Relaxed structures: Pm-3m SrMg(110) on Fd-3m La2Hf2O7(110)

3 cells of SrMg(110) on 1 of La2Hf2O7(110), with [1-11] along [1-10]; the film is strained by +4.9% and +4.9% in the plane and −2.9% along its normal. The learned potential PET-MAD placed the film on the substrate, for up to three pairs of terminations. DFT then relaxed up to 6 Å on each side of the interface, with the rest of the substrate held and the rest of the film rigid, and the same atoms of each slab alone.

The interface (20 Hf, 20 La, 12 Mg, 70 O and 12 Sr atoms), relaxed in r2SCAN+rVV10:
134
Lattice="7.5917 0 0 0 10.7363 0 0 0 43.2" pbc="T T F"
O 1.687 8.109 6.856
O 5.905 8.106 6.861
La 3.79 9.571 7.066
Hf 7.59 9.229 7.199
O 1.476 0.012 7.417
O 6.118 0.011 7.415
O 3.797 0.723 8.694
La 1.924 6.697 8.827
La 5.668 6.697 8.826
O 0 2.124 8.947
O 3.796 5.185 8.937
O 3.793 8.301 8.883
Hf 1.805 1.203 9.017
Hf 5.788 1.2 9.017
O 0.001 5.505 8.964
O 0.002 8.545 9.011
O 2.256 2.701 10.382
O 5.335 2.703 10.379
O 1.581 10.7 10.519
O 6.01 10.699 10.521
La 7.59 4.045 10.682
Hf 3.795 4.097 10.708
Hf 0 9.323 10.909
La 3.795 9.255 10.923
O 2.236 5.364 11.205
O 5.355 5.362 11.207
O 1.579 8.074 11.195
O 6.014 8.072 11.193
O 3.796 0 12.728
La 1.898 1.342 12.728
La 5.694 1.342 12.728
O 0 2.684 12.728
O 3.796 3.165 12.728
O 0 5.849 12.728
Hf 1.898 6.71 12.728
Hf 5.694 6.71 12.728
O 3.796 7.572 12.728
O 0 10.256 12.728
O 2.238 5.368 14.287
O 5.354 5.368 14.287
O 1.558 8.052 14.287
O 6.034 8.052 14.287
La 0 4.026 14.626
Hf 3.796 4.026 14.626
Hf 0 9.394 14.626
La 3.796 9.394 14.626
O 1.558 0 14.966
O 6.034 0 14.966
O 2.238 2.684 14.966
O 5.354 2.684 14.966
O 3.796 0.481 16.524
Hf 1.898 1.342 16.524
Hf 5.694 1.342 16.524
O 0 2.203 16.524
O 3.796 4.887 16.524
O 0 5.368 16.524
La 1.898 6.71 16.524
La 5.694 6.71 16.524
O 3.796 8.052 16.524
O 0 8.533 16.524
O 1.558 0 18.082
O 6.034 0 18.082
O 2.238 2.684 18.082
O 5.354 2.684 18.082
La 0 4.026 18.422
Hf 3.796 4.026 18.422
Hf 0 9.394 18.422
La 3.796 9.394 18.422
O 2.238 5.368 18.762
O 5.354 5.368 18.762
O 1.558 8.052 18.762
O 6.034 8.052 18.762
O 3.796 0.033 20.303
La 1.909 1.394 20.311
La 5.685 1.395 20.31
O 7.591 5.862 20.325
Hf 1.897 6.69 20.31
Hf 5.694 6.688 20.316
O 3.796 7.563 20.314
O 0.002 10.288 20.307
O 0.003 2.725 20.358
O 3.793 3.2 20.356
O 2.24 5.352 21.87
O 5.356 5.357 21.889
O 1.557 8.066 21.857
O 6.03 8.065 21.854
La 3.811 9.373 22.175
Hf 7.583 9.4 22.157
La 0 4.014 22.345
Hf 3.797 4.045 22.33
O 6.038 0.022 22.55
O 1.546 0.023 22.562
O 2.212 2.687 22.593
O 5.391 2.688 22.57
La 1.892 6.74 24.031
O 7.567 8.54 24.047
O 3.796 0.352 24.075
Hf 1.912 1.287 24.094
Hf 5.697 1.314 24.091
La 5.686 6.708 24.088
O 3.806 8.117 24.093
O 0.01 2.162 24.235
O 3.777 5.083 24.154
O 0.011 5.331 24.281
O 1.456 0.044 25.692
O 6.066 0.057 25.704
Mg 3.844 3.804 25.763
Hf 7.57 9.282 25.908
La 3.8 9.484 25.938
O 1.687 8.069 26.081
O 5.897 8.064 26.129
Sr 0.051 3.859 26.235
Mg 1.569 0.755 27.654
Sr 5.401 1.321 27.79
Mg 5.898 7.47 28.033
Sr 2.018 7.1 28.153
Mg 3.556 9.822 29.958
Sr 2.178 2.671 30.431
Sr 7.33 9.725 30.456
Mg 0.215 5.908 30.585
Mg 6.134 2.821 30.7
Sr 4.471 6.16 30.812
Mg 0.866 0.764 33.518
Sr 4.659 0.764 33.454
Mg 3.397 4.343 33.518
Sr 7.189 4.343 33.454
Sr 2.128 7.921 33.454
Mg 5.927 7.922 33.518
Mg 5.927 2.551 36.213
Mg 0.866 6.13 36.213
Mg 3.396 9.708 36.213
Sr 2.129 2.55 36.344
Sr 4.659 6.128 36.344
Sr 7.19 9.707 36.344

The strained slab of Pm-3m SrMg(110) alone (12 Mg and 12 Sr atoms), relaxed in r2SCAN+rVV10:
24
Lattice="7.5917 0 0 0 10.7363 0 0 0 22.4" pbc="T T F"
Sr 4.587 0.878 6.88
Sr 7.117 4.456 6.88
Sr 2.056 8.035 6.88
Mg 0.791 0.878 7.028
Mg 3.322 4.457 7.028
Mg 5.852 8.036 7.028
Mg 5.857 2.668 9.692
Mg 0.796 6.247 9.692
Mg 3.327 9.825 9.692
Sr 2.058 2.669 9.788
Sr 4.588 6.247 9.788
Sr 7.119 9.826 9.788
Sr 4.587 0.881 12.63
Sr 7.117 4.46 12.63
Sr 2.056 8.039 12.63
Mg 0.794 0.881 12.694
Mg 3.325 4.46 12.694
Mg 5.856 8.039 12.694
Mg 5.855 2.668 15.389
Mg 0.794 6.247 15.389
Mg 3.324 9.825 15.389
Sr 2.057 2.667 15.52
Sr 4.588 6.245 15.52
Sr 7.118 9.824 15.52
